Relaxed point defects in Mg2SiO4 (Pnma)

Each is one defect in a periodic cell, named by the atoms that it adds and removes. Nearby atoms may have rearranged, and its site needn't be the most stable one. Unless it was free, the lattice is the bulk crystal's, which may come from another functional.

Fe in place of one Si atom (FeMg32O64Si15, charge +2, atomic moments summing to 1.9 μB), relaxed in r2SCAN:
112
Lattice="0 -5.9744 -9.5041 0 5.9744 -9.5041 10.1835 -5.9744 0" pbc="T T T"
O 1.683 -0.227 -17.694
Si 0.966 -1.524 -16.975
Mg 5.101 -2.997 -16.649
Si 9.231 -4.482 -16.28
O 8.533 -5.783 -15.566
O 8.533 -3.18 -15.566
O 0.566 1.493 -15.587
O 5.983 -1.451 -15.535
O 0.971 -1.502 -15.354
O 3.379 0.173 -15.359
O 5.654 -4.482 -15.325
O 3.445 -3.187 -15.322
Si 4.161 -4.482 -14.61
Mg 0 -0.002 -14.257
Mg 10.182 -8.965 -14.246
Mg 7.374 -4.482 -14.219
Mg 2.779 -1.648 -14.207
Si 6.034 -1.479 -13.916
O 6.743 -6.189 -13.214
O 6.744 -2.775 -13.214
O 4.53 -1.466 -13.204
O 9.257 -4.482 -13.147
O 4.169 -4.482 -12.991
O 9.638 -7.462 -12.939
O 1.649 -2.801 -12.914
O 1.678 -0.199 -12.94
Si 0.944 -1.487 -12.215
Mg 5.104 -5.966 -11.881
Mg 2.267 -4.482 -11.895
Mg 5.104 -2.998 -11.881
Mg 2.181 1.492 -11.853
Mg 7.925 -7.457 -11.84
Mg 7.926 -1.506 -11.84
Mg 5.146 -0.059 -11.82
Si 9.21 -4.482 -11.53
O 8.522 -9.153 -10.818
O 6.053 -7.451 -10.78
O 8.509 -5.782 -10.818
O 0.552 -4.482 -10.795
O 8.509 -3.181 -10.818
O 6.053 -1.512 -10.78
O 0.518 1.493 -10.802
O 3.434 -5.784 -10.558
O 3.434 -3.18 -10.558
O 0.923 -1.479 -10.601
O 3.442 0.201 -10.608
O 5.646 1.492 -10.585
O 3.442 2.784 -10.608
O 0.924 4.466 -10.601
O 5.641 -4.482 -10.545
Si 4.138 -4.482 -9.857
Si 4.143 1.492 -9.869
Mg 2.811 -7.483 -9.565
Mg 2.811 -1.481 -9.564
Mg 10.166 -8.945 -9.502
Mg 10.163 -5.969 -9.491
Mg 7.378 -4.482 -9.476
Mg 10.164 -2.994 -9.491
Mg 10.166 -0.019 -9.503
Mg 7.384 1.493 -9.46
Si 6.071 -7.477 -9.167
Si 6.071 -1.486 -9.166
O 4.554 -7.485 -8.482
O 4.554 -1.478 -8.482
O 9.273 -10.457 -8.392
O 6.769 -8.77 -8.445
O 6.759 -6.168 -8.446
O 9.232 -4.482 -8.385
O 6.759 -2.796 -8.446
O 6.769 -0.193 -8.445
O 4.168 1.493 -8.257
O 9.646 -7.461 -8.162
O 4.144 -4.482 -8.215
O 1.682 -2.761 -8.189
O 9.646 -1.502 -8.162
O 1.67 -0.177 -8.197
O 1.67 3.163 -8.197
Si 0.966 -1.464 -7.471
Mg 2.155 -4.482 -7.336
Mg 5.122 -6.011 -7.236
Mg 5.122 -2.952 -7.236
Mg 2.272 1.493 -7.174
Mg 7.923 -7.474 -7.078
Mg 7.922 -1.49 -7.079
Mg 5.101 0.008 -7.145
Si 9.218 -4.482 -6.77
O 0.537 1.493 -6.068
O 8.5 -5.774 -6.044
O 8.5 -3.189 -6.045
O 5.982 -1.538 -6.031
O 3.377 -3.165 -5.855
O 5.614 -4.482 -5.833
O 0.97 -1.485 -5.85
O 3.445 0.198 -5.818
Fe 4.079 -4.483 -5.124
Mg -0.001 -2.987 -4.753
Mg 10.182 -5.973 -4.742
Mg 2.779 -1.342 -4.703
Mg 7.464 -4.481 -4.625
Si 6.033 -1.51 -4.411
O 6.717 -6.135 -3.702
O 6.716 -2.828 -3.702
O 4.53 -1.523 -3.7
O 9.275 -4.482 -3.625
O 4.14 -4.482 -3.479
O 9.638 -7.475 -3.435
O 1.677 -2.791 -3.436
O 1.65 -0.189 -3.411
Si 0.944 -1.502 -2.711
Mg 5.146 -2.93 -2.316
Si 9.242 -4.482 -2.006
O 8.522 -5.785 -1.314

Fe in place of one Si atom (FeMg32O64Si15, charge -4, atomic moments summing to 3.7 μB), loosely relaxed in r2SCAN:
112
Lattice="0 -5.9744 -9.5041 0 5.9744 -9.5041 10.1835 -5.9744 0" pbc="T T T"
O 1.61 -0.176 -17.754
Si 0.95 -1.463 -16.98
Mg 5.073 -2.959 -16.616
Si 9.219 -4.482 -16.289
O 8.514 -5.78 -15.568
O 8.515 -3.183 -15.569
O 3.351 0.018 -15.581
O 0.534 1.493 -15.591
O 6.051 -1.517 -15.526
O 0.883 -1.491 -15.364
O 5.631 -4.48 -15.301
O 3.418 -3.184 -15.307
Si 4.126 -4.48 -14.599
Mg 2.851 -1.406 -14.374
Mg 0.018 0.004 -14.262
Mg 7.354 -4.484 -14.214
Si 6.047 -1.476 -13.912
O 6.748 -6.175 -13.192
O 9.25 -4.484 -13.157
O 6.752 -2.791 -13.191
O 4.551 -1.496 -13.197
O 4.156 -4.484 -12.982
O 1.649 -2.808 -12.95
O 9.637 -7.469 -12.933
O 1.657 -0.199 -12.941
O 4.164 1.47 -12.614
Si 0.965 -1.502 -12.233
Mg 7.906 -7.47 -11.85
Mg 5.093 -5.989 -11.897
Mg 2.265 -4.484 -11.939
Mg 5.095 -2.982 -11.897
Mg 7.91 -1.496 -11.85
Mg 2.312 1.485 -11.913
Mg 5.096 -0.001 -11.826
Si 9.233 -4.484 -11.536
O 8.513 -9.157 -10.818
O 6.035 -7.473 -10.775
O 8.53 -5.785 -10.821
O 0.53 -4.484 -10.841
O 8.532 -3.182 -10.821
O 6.042 -1.497 -10.777
O 0.552 1.49 -10.824
O 3.431 -5.786 -10.606
O 5.646 -4.485 -10.595
O 3.432 -3.182 -10.606
O 0.93 -1.501 -10.613
O 0.93 4.482 -10.613
O 3.41 2.808 -10.451
O 3.41 0.168 -10.446
O 5.641 1.488 -10.435
Si 4.137 -4.484 -9.888
Si 4.117 1.489 -9.788
Mg 10.17 -8.966 -9.514
Mg 2.827 -7.439 -9.514
Mg 2.827 -1.532 -9.513
Mg 0.011 -0.009 -9.5
Mg 10.17 -0.001 -9.513
Mg 0.011 2.99 -9.499
Mg 7.354 -4.485 -9.442
Mg 7.36 1.495 -9.424
Si 6.062 -7.467 -9.151
Si 6.07 -1.492 -9.155
O 4.566 -7.461 -8.46
O 6.801 -6.186 -8.469
O 6.806 -2.777 -8.472
O 4.572 -1.498 -8.465
O 9.225 -10.457 -8.407
O 6.759 -8.768 -8.423
O 9.266 -4.484 -8.402
O 6.766 -0.193 -8.424
O 4.165 -4.481 -8.301
O 9.622 -7.474 -8.192
O 1.608 -2.819 -8.247
O 9.624 -1.493 -8.192
O 1.656 -0.216 -8.168
O 4.144 1.492 -8.164
O 1.656 3.197 -8.169
Si 0.946 -1.529 -7.477
Mg 2.27 1.492 -7.157
Mg 7.901 -7.451 -7.082
Mg 5.05 -5.922 -7.059
Mg 2.364 -4.494 -7.118
Mg 5.078 -3.036 -7.095
Mg 7.907 -1.511 -7.08
Mg 5.079 -0.025 -7.113
Si 9.238 -4.483 -6.78
O 8.566 -5.797 -6.071
O 5.857 -4.478 -6.056
O 8.567 -3.168 -6.071
O 3.348 -2.969 -6.114
O 0.56 1.49 -6.069
O 6.053 -1.473 -6.025
O 0.884 -1.5 -5.861
O 3.421 0.199 -5.806
Fe 4.043 -4.367 -4.937
Mg 2.843 -1.557 -4.868
Mg 10.179 -5.98 -4.757
Mg 7.286 -4.48 -4.775
Mg 0.015 -2.996 -4.758
Mg 10.182 -2.986 -4.757
Si 6.046 -1.517 -4.41
O 6.775 -6.176 -3.677
O 9.239 -4.483 -3.661
O 6.778 -2.787 -3.674
O 4.547 -1.5 -3.695
O 9.639 -7.473 -3.43
O 1.66 -2.797 -3.44
O 1.65 -0.188 -3.449
Si 0.966 -1.494 -2.729
Mg 5.093 -3.008 -2.328
Si 9.206 -4.483 -2.045
O 8.512 -5.782 -1.314

Fe in place of one Si atom (FeMg32O64Si15, charge -3, atomic moments summing to 3.3 μB), loosely relaxed in r2SCAN:
112
Lattice="0 -5.9744 -9.5041 0 5.9744 -9.5041 10.1835 -5.9744 0" pbc="T T T"
O 1.608 -0.175 -17.749
Si 0.942 -1.463 -16.984
Mg 5.077 -2.963 -16.616
Si 9.226 -4.482 -16.285
O 8.517 -5.779 -15.569
O 8.519 -3.184 -15.568
O 3.359 -0.038 -15.621
O 0.539 1.492 -15.587
O 6.058 -1.522 -15.525
O 0.881 -1.489 -15.369
O 5.633 -4.486 -15.303
O 3.42 -3.194 -15.309
Si 4.13 -4.488 -14.602
Mg 2.839 -1.445 -14.374
Mg 0.013 0.007 -14.263
Mg 7.357 -4.478 -14.216
Si 6.043 -1.472 -13.912
O 6.755 -6.17 -13.191
O 9.254 -4.479 -13.151
O 6.746 -2.79 -13.191
O 4.545 -1.487 -13.198
O 4.159 -4.48 -12.986
O 1.648 -2.8 -12.953
O 9.635 -7.464 -12.936
O 1.656 -0.192 -12.944
O 4.154 1.525 -12.62
Si 0.961 -1.494 -12.237
Mg 7.907 -7.467 -11.851
Mg 5.097 -5.979 -11.896
Mg 2.267 -4.479 -11.939
Mg 5.094 -2.973 -11.897
Mg 7.901 -1.489 -11.851
Mg 2.309 1.504 -11.913
Mg 5.087 0.024 -11.835
Si 9.236 -4.479 -11.531
O 8.516 -9.153 -10.819
O 6.043 -7.468 -10.776
O 8.533 -5.78 -10.823
O 0.534 -4.478 -10.836
O 8.532 -3.177 -10.824
O 6.032 -1.486 -10.773
O 0.553 1.496 -10.821
O 3.432 -5.782 -10.608
O 5.647 -4.478 -10.596
O 3.43 -3.178 -10.609
O 0.927 -1.495 -10.619
O 0.923 4.488 -10.616
O 3.411 0.178 -10.452
O 5.642 1.5 -10.442
O 3.408 2.818 -10.443
Si 4.138 -4.479 -9.892
Si 4.12 1.497 -9.792
Mg 10.173 -8.963 -9.511
Mg 2.825 -7.431 -9.509
Mg 2.827 -1.524 -9.513
Mg 0.009 -0.005 -9.5
Mg 0.008 2.995 -9.5
Mg 7.353 -4.477 -9.438
Mg 7.362 1.49 -9.427
Si 6.069 -7.475 -9.155
Si 6.059 -1.493 -9.149
O 4.573 -7.467 -8.467
O 6.806 -6.19 -8.475
O 6.805 -2.773 -8.474
O 4.564 -1.503 -8.458
O 9.23 -10.455 -8.401
O 6.766 -8.773 -8.427
O 9.269 -4.48 -8.397
O 6.756 -0.191 -8.425
O 4.163 -4.482 -8.305
O 9.622 -7.47 -8.195
O 1.612 -2.807 -8.245
O 9.619 -1.489 -8.194
O 1.652 -0.207 -8.171
O 4.146 1.492 -8.169
O 1.65 3.198 -8.168
Si 0.946 -1.52 -7.479
Mg 2.272 1.492 -7.156
Mg 7.905 -7.453 -7.079
Mg 5.087 -5.927 -7.11
Mg 2.371 -4.468 -7.109
Mg 5.046 -3.041 -7.054
Mg 7.897 -1.513 -7.083
Mg 5.072 -0.031 -7.112
Si 9.241 -4.48 -6.775
O 8.57 -5.796 -6.071
O 5.858 -4.488 -6.062
O 8.569 -3.165 -6.071
O 3.358 -3.018 -6.061
O 0.563 1.496 -6.066
O 6.052 -1.468 -6.016
O 0.88 -1.496 -5.864
O 3.42 0.192 -5.802
Fe 4.057 -4.64 -4.939
Mg 2.853 -1.59 -4.867
Mg 10.181 -5.976 -4.757
Mg 7.282 -4.483 -4.779
Mg 0.018 -2.992 -4.758
Mg 10.176 -2.984 -4.757
Si 6.044 -1.509 -4.404
O 6.779 -6.177 -3.674
O 9.245 -4.48 -3.652
O 6.772 -2.786 -3.68
O 4.55 -1.486 -3.689
O 9.632 -7.467 -3.431
O 1.65 -2.787 -3.434
O 1.643 -0.179 -3.443
Si 0.956 -1.484 -2.731
Mg 5.091 -2.985 -2.324
Si 9.213 -4.479 -2.039
O 8.514 -5.777 -1.313
Mg 10.172 -5.969 -0.006

Fe in place of one Si atom (FeMg32O64Si15, charge -1, atomic moments summing to 4.7 μB), loosely relaxed in r2SCAN:
112
Lattice="0 -5.9744 -9.5041 0 5.9744 -9.5041 10.1835 -5.9744 0" pbc="T T T"
O 1.629 -0.188 -17.727
Si 0.942 -1.481 -16.987
Mg 5.085 -2.973 -16.621
Si 9.231 -4.482 -16.282
O 8.522 -5.779 -15.569
O 8.523 -3.183 -15.569
O 0.547 1.493 -15.582
O 6.036 -1.503 -15.52
O 3.372 0.049 -15.5
O 0.898 -1.493 -15.371
O 5.639 -4.482 -15.305
O 3.427 -3.189 -15.312
Si 4.137 -4.483 -14.603
Mg 2.824 -1.478 -14.339
Mg 0.007 0.002 -14.261
Mg 7.363 -4.481 -14.214
Si 6.042 -1.481 -13.904
O 6.751 -6.175 -13.192
O 6.75 -2.788 -13.191
O 4.542 -1.487 -13.199
O 9.254 -4.482 -13.148
O 4.162 -4.482 -12.987
O 9.635 -7.466 -12.937
O 1.655 -2.795 -12.95
O 1.659 -0.191 -12.945
O 4.151 1.493 -12.73
Si 0.957 -1.492 -12.237
Mg 5.093 -5.983 -11.889
Mg 2.27 -4.481 -11.934
Mg 5.093 -2.98 -11.889
Mg 2.3 1.493 -11.897
Mg 7.906 -7.47 -11.845
Mg 7.906 -1.493 -11.844
Mg 5.089 0.005 -11.839
Si 9.234 -4.482 -11.53
O 8.52 -9.157 -10.819
O 6.032 -7.47 -10.769
O 8.528 -5.782 -10.822
O 0.541 -4.481 -10.832
O 8.528 -3.181 -10.822
O 6.032 -1.493 -10.768
O 0.55 1.493 -10.822
O 3.431 -5.783 -10.59
O 5.644 -4.482 -10.583
O 3.431 -3.181 -10.59
O 0.928 -1.494 -10.62
O 0.927 4.481 -10.62
O 3.421 0.181 -10.487
O 5.643 1.492 -10.48
O 3.42 2.803 -10.486
Si 4.14 -4.482 -9.879
Si 4.131 1.492 -9.807
Mg 10.178 -8.962 -9.51
Mg 2.819 -7.453 -9.526
Mg 7.361 -4.482 -9.455
Mg 2.819 -1.512 -9.526
Mg 0.004 -0.004 -9.503
Mg 0.004 2.99 -9.503
Mg 7.367 1.493 -9.438
Si 6.055 -7.471 -9.15
Si 6.054 -1.494 -9.148
O 4.555 -7.468 -8.456
O 6.774 -6.175 -8.457
O 6.775 -2.789 -8.457
O 4.555 -1.496 -8.455
O 9.243 -10.456 -8.397
O 6.76 -8.767 -8.43
O 9.262 -4.482 -8.397
O 6.76 -0.196 -8.43
O 4.161 -4.482 -8.278
O 9.623 -7.47 -8.194
O 1.629 -2.8 -8.223
O 9.622 -1.494 -8.194
O 1.652 -0.201 -8.179
O 4.156 1.492 -8.188
O 1.652 3.187 -8.179
Si 0.942 -1.507 -7.483
Mg 2.316 -4.482 -7.164
Mg 2.275 1.493 -7.161
Mg 7.904 -7.461 -7.083
Mg 5.081 -5.955 -7.125
Mg 5.08 -3.008 -7.123
Mg 7.904 -1.503 -7.083
Mg 5.087 -0.017 -7.116
Si 9.241 -4.482 -6.778
O 8.55 -5.789 -6.07
O 8.55 -3.176 -6.07
O 0.558 1.493 -6.067
O 5.786 -4.483 -5.965
O 3.373 -3.042 -5.995
O 6.037 -1.486 -6.015
O 0.898 -1.495 -5.867
O 3.429 0.196 -5.807
Fe 4.117 -4.484 -5.05
Mg 10.182 -5.977 -4.755
Mg 0.007 -2.99 -4.757
Mg 10.181 -2.985 -4.755
Mg 2.824 -1.514 -4.834
Mg 7.346 -4.481 -4.745
Si 6.042 -1.507 -4.4
O 6.756 -6.165 -3.685
O 6.756 -2.799 -3.685
O 4.542 -1.502 -3.694
O 9.25 -4.482 -3.648
O 9.635 -7.471 -3.433
O 1.66 -2.796 -3.441
O 1.654 -0.192 -3.445
Si 0.957 -1.496 -2.733
Mg 5.089 -2.995 -2.334
Si 9.222 -4.482 -2.032
O 8.519 -5.78 -1.315
Mg 10.177 -5.975 -0.005

Fe in place of one Si atom (FeMg32O64Si15, charge +1, atomic moments summing to 2.8 μB), loosely relaxed in r2SCAN:
112
Lattice="0 -5.9744 -9.5041 0 5.9744 -9.5041 10.1835 -5.9744 0" pbc="T T T"
O 1.672 -0.21 -17.702
Si 0.963 -1.506 -16.981
Mg 5.095 -2.986 -16.635
Si 9.231 -4.482 -16.282
O 8.529 -5.782 -15.565
O 8.526 -3.182 -15.568
O 0.559 1.494 -15.589
O 5.99 -1.455 -15.526
O 0.96 -1.493 -15.36
O 3.376 0.22 -15.386
O 5.648 -4.479 -15.317
O 3.439 -3.177 -15.313
Si 4.15 -4.478 -14.609
Mg 0.001 -2.989 -14.252
Mg 0.004 0.001 -14.259
Mg 7.369 -4.484 -14.216
Mg 2.798 -1.573 -14.234
Si 6.036 -1.477 -13.907
O 6.738 -6.189 -13.207
O 6.748 -2.78 -13.21
O 4.537 -1.478 -13.194
O 9.256 -4.484 -13.148
O 4.165 -4.487 -12.991
O 9.637 -7.464 -12.941
O 1.654 -2.796 -12.931
O 1.673 -0.196 -12.939
Si 0.947 -1.489 -12.223
Mg 5.093 -5.983 -11.89
Mg 2.27 -4.484 -11.915
Mg 5.103 -2.997 -11.886
Mg 2.238 1.481 -11.858
Mg 7.917 -7.463 -11.839
Mg 7.924 -1.504 -11.843
Mg 5.128 -0.039 -11.816
Si 9.222 -4.483 -11.531
O 8.522 -9.158 -10.819
O 6.037 -7.462 -10.773
O 8.516 -5.782 -10.82
O 0.55 -4.483 -10.813
O 8.519 -3.183 -10.819
O 6.049 -1.51 -10.777
O 0.534 1.492 -10.813
O 3.433 -5.789 -10.577
O 5.644 -4.489 -10.569
O 3.435 -3.185 -10.573
O 0.922 -1.485 -10.609
O 3.434 0.188 -10.55
O 3.441 2.784 -10.567
O 0.932 4.466 -10.613
O 5.651 1.485 -10.53
Si 4.142 -4.488 -9.874
Si 4.142 1.487 -9.839
Mg 2.816 -7.478 -9.555
Mg 2.812 -1.495 -9.553
Mg 10.169 -8.952 -9.506
Mg 10.171 -5.971 -9.496
Mg 7.37 -4.482 -9.474
Mg 10.174 -2.992 -9.496
Mg 10.177 -0.012 -9.506
Mg 7.38 1.495 -9.447
Si 6.057 -7.468 -9.156
Si 6.067 -1.489 -9.162
O 4.547 -7.473 -8.462
O 4.555 -1.48 -8.475
O 9.26 -10.458 -8.395
O 6.762 -8.76 -8.434
O 6.75 -6.161 -8.443
O 9.24 -4.481 -8.389
O 6.755 -2.798 -8.447
O 6.77 -0.199 -8.436
O 4.156 -4.487 -8.25
O 9.631 -7.461 -8.174
O 1.653 -2.777 -8.212
O 9.642 -1.498 -8.171
O 1.658 -0.186 -8.191
O 4.161 1.496 -8.225
O 1.664 3.171 -8.192
Si 0.952 -1.481 -7.481
Mg 2.22 -4.47 -7.279
Mg 5.096 -5.98 -7.191
Mg 5.096 -2.967 -7.213
Mg 2.27 1.492 -7.171
Mg 7.911 -7.47 -7.08
Mg 7.916 -1.491 -7.081
Mg 5.1 0.003 -7.134
Si 9.219 -4.482 -6.773
O 8.504 -5.776 -6.051
O 8.508 -3.185 -6.052
O 0.538 1.492 -6.069
O 3.382 -3.129 -5.985
O 6.002 -1.523 -6.029
O 0.947 -1.493 -5.861
O 5.625 -4.454 -5.849
O 3.438 0.2 -5.817
Fe 4.077 -4.418 -5.073
Mg 0.002 -2.992 -4.757
Mg 2.792 -1.405 -4.76
Mg 10.182 -5.978 -4.748
Mg 7.421 -4.485 -4.652
Si 6.038 -1.516 -4.41
O 6.739 -6.151 -3.689
O 6.739 -2.817 -3.69
O 4.532 -1.54 -3.708
O 9.264 -4.485 -3.634
O 9.646 -7.481 -3.436
O 4.186 -4.534 -3.365
O 1.684 -2.803 -3.445
O 1.661 -0.2 -3.433
Si 0.959 -1.508 -2.724
Mg 5.133 -2.975 -2.32
Si 9.236 -4.485 -2.015
O 8.526 -5.787 -1.314
